Relaxed structures from a DFT study of CCCO adsorbed on Cu(111)

They can include metastable forms and reference structures, such as a clean host or a free molecule. Learned potentials proposed many of the starting structures, and made any amorphous part.

A slab (C3Cu64O), relaxed in rev-vdW-DF2 with the first 32 atoms held:
68
Lattice="10.2041 0 0 -5.102 8.837 0 0 0 25" pbc="T T F"
Cu 1.276 0.736 6
Cu 3.826 0.736 6
Cu 6.378 0.736 6
Cu 8.929 0.736 6
Cu 0 2.946 6
Cu 2.551 2.946 6
Cu 5.102 2.946 6
Cu 7.653 2.946 6
Cu -1.276 5.155 6
Cu 1.275 5.155 6
Cu 3.826 5.155 6
Cu 6.378 5.155 6
Cu -2.551 7.364 6
Cu 0 7.364 6
Cu 2.551 7.364 6
Cu 5.102 7.364 6
Cu 0 0 8.083
Cu 2.551 0 8.083
Cu 5.102 0 8.083
Cu 7.653 0 8.083
Cu -1.276 2.209 8.083
Cu 1.275 2.209 8.083
Cu 3.826 2.209 8.083
Cu 6.378 2.209 8.083
Cu -2.551 4.418 8.083
Cu 0 4.418 8.083
Cu 2.551 4.418 8.083
Cu 5.102 4.418 8.083
Cu -3.827 6.628 8.083
Cu -1.276 6.628 8.083
Cu 1.276 6.628 8.083
Cu 3.826 6.628 8.083
Cu 5.075 1.493 10.146
Cu 6.346 3.7 10.134
Cu -2.589 5.906 10.13
Cu -0.028 5.906 10.146
Cu 2.527 5.91 10.147
Cu 5.07 5.909 10.133
Cu -1.308 8.116 10.144
Cu -0.036 1.486 10.162
Cu 2.513 1.495 10.155
Cu 7.641 1.483 10.164
Cu -1.296 3.691 10.157
Cu 1.248 3.69 10.165
Cu 3.773 3.689 10.178
Cu -3.863 8.129 10.158
Cu 1.246 8.117 10.152
Cu 3.797 8.134 10.171
Cu 1.271 0.682 12.216
Cu 3.818 0.743 12.189
Cu 6.325 0.758 12.214
Cu 5.08 2.974 12.198
Cu 7.588 2.978 12.196
Cu -0.087 3.053 12.221
Cu -1.335 5.209 12.195
Cu 1.242 5.219 12.196
Cu 3.801 5.191 12.195
Cu 6.334 5.18 12.203
Cu -2.578 7.362 12.194
Cu -0.038 7.386 12.215
Cu 2.503 7.379 12.208
Cu 5.052 7.362 12.194
Cu 8.839 0.73 12.334
Cu 2.569 3.01 12.328
C 1.336 2.279 13.563
C 0.271 1.731 14.044
C 9.273 1.06 14.3
O 8.627 0.74 15.262

A slab (C3Cu64O), relaxed in rev-vdW-DF2 with the first 32 atoms held:
68
Lattice="10.2041 0 0 -5.102 8.837 0 0 0 25" pbc="T T F"
Cu 1.276 0.736 6
Cu 3.826 0.736 6
Cu 6.378 0.736 6
Cu 8.929 0.736 6
Cu 0 2.946 6
Cu 2.551 2.946 6
Cu 5.102 2.946 6
Cu 7.653 2.946 6
Cu -1.276 5.155 6
Cu 1.275 5.155 6
Cu 3.826 5.155 6
Cu 6.378 5.155 6
Cu -2.551 7.364 6
Cu 0 7.364 6
Cu 2.551 7.364 6
Cu 5.102 7.364 6
Cu 0 0 8.083
Cu 2.551 0 8.083
Cu 5.102 0 8.083
Cu 7.653 0 8.083
Cu -1.276 2.209 8.083
Cu 1.275 2.209 8.083
Cu 3.826 2.209 8.083
Cu 6.378 2.209 8.083
Cu -2.551 4.418 8.083
Cu 0 4.418 8.083
Cu 2.551 4.418 8.083
Cu 5.102 4.418 8.083
Cu -3.827 6.628 8.083
Cu -1.276 6.628 8.083
Cu 1.276 6.628 8.083
Cu 3.826 6.628 8.083
Cu -0.029 1.487 10.15
Cu 5.069 1.496 10.144
Cu -1.309 3.698 10.145
Cu 1.248 3.701 10.149
Cu 3.797 3.699 10.139
Cu 6.341 3.7 10.144
Cu -2.586 5.908 10.148
Cu 2.52 5.906 10.149
Cu -3.86 8.12 10.143
Cu -1.307 8.122 10.148
Cu 1.245 8.121 10.145
Cu 3.799 8.119 10.15
Cu 2.498 1.484 10.173
Cu 7.639 1.481 10.169
Cu -0.031 5.909 10.155
Cu 5.066 5.931 10.173
Cu 3.792 0.761 12.208
Cu 6.328 0.762 12.206
Cu -0.039 2.995 12.193
Cu 2.517 2.977 12.209
Cu 5.06 2.97 12.214
Cu 7.606 2.976 12.206
Cu -1.315 5.177 12.214
Cu 1.234 5.179 12.218
Cu 3.783 5.168 12.209
Cu 6.339 5.173 12.208
Cu -2.567 7.374 12.196
Cu -0.039 7.388 12.214
Cu 2.489 7.373 12.193
Cu 1.251 0.774 12.284
Cu 8.868 0.771 12.291
Cu 5.057 7.366 12.284
C 10.182 0.012 13.594
C 10.131 0.041 14.892
C 10.067 0.08 16.177
O 10.01 0.113 17.351

A slab (C3Cu64O), relaxed in rev-vdW-DF2 with the first 32 atoms held:
68
Lattice="10.2041 0 0 -5.102 8.837 0 0 0 25" pbc="T T F"
Cu 1.276 0.736 6
Cu 3.826 0.736 6
Cu 6.378 0.736 6
Cu 8.929 0.736 6
Cu 0 2.946 6
Cu 2.551 2.946 6
Cu 5.102 2.946 6
Cu 7.653 2.946 6
Cu -1.276 5.155 6
Cu 1.275 5.155 6
Cu 3.826 5.155 6
Cu 6.378 5.155 6
Cu -2.551 7.364 6
Cu 0 7.364 6
Cu 2.551 7.364 6
Cu 5.102 7.364 6
Cu 0 0 8.083
Cu 2.551 0 8.083
Cu 5.102 0 8.083
Cu 7.653 0 8.083
Cu -1.276 2.209 8.083
Cu 1.275 2.209 8.083
Cu 3.826 2.209 8.083
Cu 6.378 2.209 8.083
Cu -2.551 4.418 8.083
Cu 0 4.418 8.083
Cu 2.551 4.418 8.083
Cu 5.102 4.418 8.083
Cu -3.827 6.628 8.083
Cu -1.276 6.628 8.083
Cu 1.276 6.628 8.083
Cu 3.826 6.628 8.083
Cu 2.52 1.491 10.15
Cu -1.306 3.7 10.12
Cu 3.794 3.703 10.146
Cu 2.517 5.911 10.141
Cu 5.072 5.908 10.144
Cu -3.861 8.118 10.146
Cu 1.245 8.118 10.145
Cu 3.792 8.12 10.141
Cu -0.037 1.504 10.164
Cu 5.07 1.489 10.151
Cu 7.622 1.504 10.166
Cu 1.229 3.698 10.164
Cu 6.361 3.694 10.164
Cu -2.569 5.899 10.165
Cu -0.043 5.903 10.167
Cu -1.305 8.12 10.151
Cu 8.885 0.73 12.2
Cu 1.24 0.756 12.207
Cu 3.785 0.76 12.22
Cu 6.328 0.753 12.208
Cu 2.516 2.966 12.207
Cu 5.054 2.967 12.207
Cu 1.259 5.196 12.2
Cu 3.784 5.179 12.208
Cu 6.311 5.194 12.206
Cu -2.594 7.394 12.207
Cu -0.04 7.398 12.209
Cu 2.509 7.388 12.21
Cu 5.06 7.389 12.208
Cu -0.031 2.963 12.281
Cu 7.593 2.952 12.287
Cu -1.311 5.203 12.287
C -1.336 3.717 13.595
C -1.305 3.696 14.894
C -1.281 3.677 16.181
O -1.259 3.659 17.357

A slab (C3Cu64O), relaxed in rev-vdW-DF2 with the first 32 atoms held:
68
Lattice="10.2041 0 0 -5.102 8.837 0 0 0 25" pbc="T T F"
Cu 1.276 0.736 6
Cu 3.826 0.736 6
Cu 6.378 0.736 6
Cu 8.929 0.736 6
Cu 0 2.946 6
Cu 2.551 2.946 6
Cu 5.102 2.946 6
Cu 7.653 2.946 6
Cu -1.276 5.155 6
Cu 1.275 5.155 6
Cu 3.826 5.155 6
Cu 6.378 5.155 6
Cu -2.551 7.364 6
Cu 0 7.364 6
Cu 2.551 7.364 6
Cu 5.102 7.364 6
Cu 0 0 8.083
Cu 2.551 0 8.083
Cu 5.102 0 8.083
Cu 7.653 0 8.083
Cu -1.276 2.209 8.083
Cu 1.275 2.209 8.083
Cu 3.826 2.209 8.083
Cu 6.378 2.209 8.083
Cu -2.551 4.418 8.083
Cu 0 4.418 8.083
Cu 2.551 4.418 8.083
Cu 5.102 4.418 8.083
Cu -3.827 6.628 8.083
Cu -1.276 6.628 8.083
Cu 1.276 6.628 8.083
Cu 3.826 6.628 8.083
Cu -0.03 1.496 10.14
Cu 7.621 1.496 10.137
Cu 1.241 3.699 10.137
Cu 6.351 3.697 10.136
Cu 2.519 5.909 10.15
Cu 5.077 5.91 10.15
Cu 3.796 8.126 10.13
Cu 2.541 1.481 10.172
Cu 5.055 1.485 10.172
Cu -1.31 3.717 10.159
Cu 3.799 3.703 10.15
Cu -2.567 5.909 10.172
Cu -0.045 5.911 10.166
Cu -3.846 8.112 10.155
Cu -1.304 8.118 10.16
Cu 1.236 8.117 10.154
Cu 1.2 0.78 12.197
Cu 6.369 0.785 12.199
Cu 8.884 0.764 12.203
Cu -0.033 2.961 12.205
Cu 2.51 2.987 12.198
Cu 5.059 2.989 12.197
Cu 7.603 2.959 12.2
Cu 1.254 5.162 12.195
Cu 3.789 5.18 12.217
Cu 6.319 5.157 12.192
Cu -2.677 7.388 12.228
Cu 0.045 7.396 12.219
Cu 2.542 7.387 12.195
Cu 5.033 7.389 12.195
Cu 3.79 0.817 12.327
Cu -1.319 5.119 12.326
C -1.323 8.244 13.589
C -1.277 7.045 14.06
C -1.282 5.662 14.29
O -1.267 4.929 15.244

A slab (C3Cu64O), relaxed in rev-vdW-DF2 with the first 32 atoms held:
68
Lattice="10.2041 0 0 -5.102 8.837 0 0 0 25" pbc="T T F"
Cu 1.276 0.736 6
Cu 3.826 0.736 6
Cu 6.378 0.736 6
Cu 8.929 0.736 6
Cu 0 2.946 6
Cu 2.551 2.946 6
Cu 5.102 2.946 6
Cu 7.653 2.946 6
Cu -1.276 5.155 6
Cu 1.275 5.155 6
Cu 3.826 5.155 6
Cu 6.378 5.155 6
Cu -2.551 7.364 6
Cu 0 7.364 6
Cu 2.551 7.364 6
Cu 5.102 7.364 6
Cu 0 0 8.083
Cu 2.551 0 8.083
Cu 5.102 0 8.083
Cu 7.653 0 8.083
Cu -1.276 2.209 8.083
Cu 1.275 2.209 8.083
Cu 3.826 2.209 8.083
Cu 6.378 2.209 8.083
Cu -2.551 4.418 8.083
Cu 0 4.418 8.083
Cu 2.551 4.418 8.083
Cu 5.102 4.418 8.083
Cu -3.827 6.628 8.083
Cu -1.276 6.628 8.083
Cu 1.276 6.628 8.083
Cu 3.826 6.628 8.083
Cu -0.033 1.489 10.145
Cu 2.524 1.492 10.149
Cu 5.073 1.49 10.139
Cu 7.617 1.49 10.144
Cu -1.31 3.699 10.148
Cu 3.796 3.697 10.149
Cu -2.584 5.911 10.143
Cu -0.031 5.913 10.148
Cu 2.521 5.912 10.145
Cu 5.075 5.91 10.15
Cu -3.856 8.115 10.15
Cu 1.243 8.123 10.144
Cu 1.244 3.7 10.155
Cu 6.341 3.722 10.173
Cu -1.327 8.113 10.172
Cu 3.814 8.108 10.17
Cu 1.237 0.787 12.193
Cu 3.794 0.769 12.208
Cu 6.336 0.761 12.214
Cu 8.882 0.766 12.206
Cu -0.04 2.968 12.214
Cu 2.509 2.97 12.218
Cu 5.058 2.96 12.209
Cu 7.614 2.964 12.208
Cu -1.292 5.165 12.196
Cu 1.237 5.179 12.214
Cu 3.764 5.164 12.193
Cu -0.034 7.389 12.208
Cu 2.503 7.39 12.207
Cu 6.332 5.158 12.285
Cu -2.574 7.404 12.281
Cu 5.044 7.398 12.294
C 6.361 6.641 13.595
C 6.333 6.671 14.894
C 6.312 6.71 16.181
O 6.293 6.743 17.357
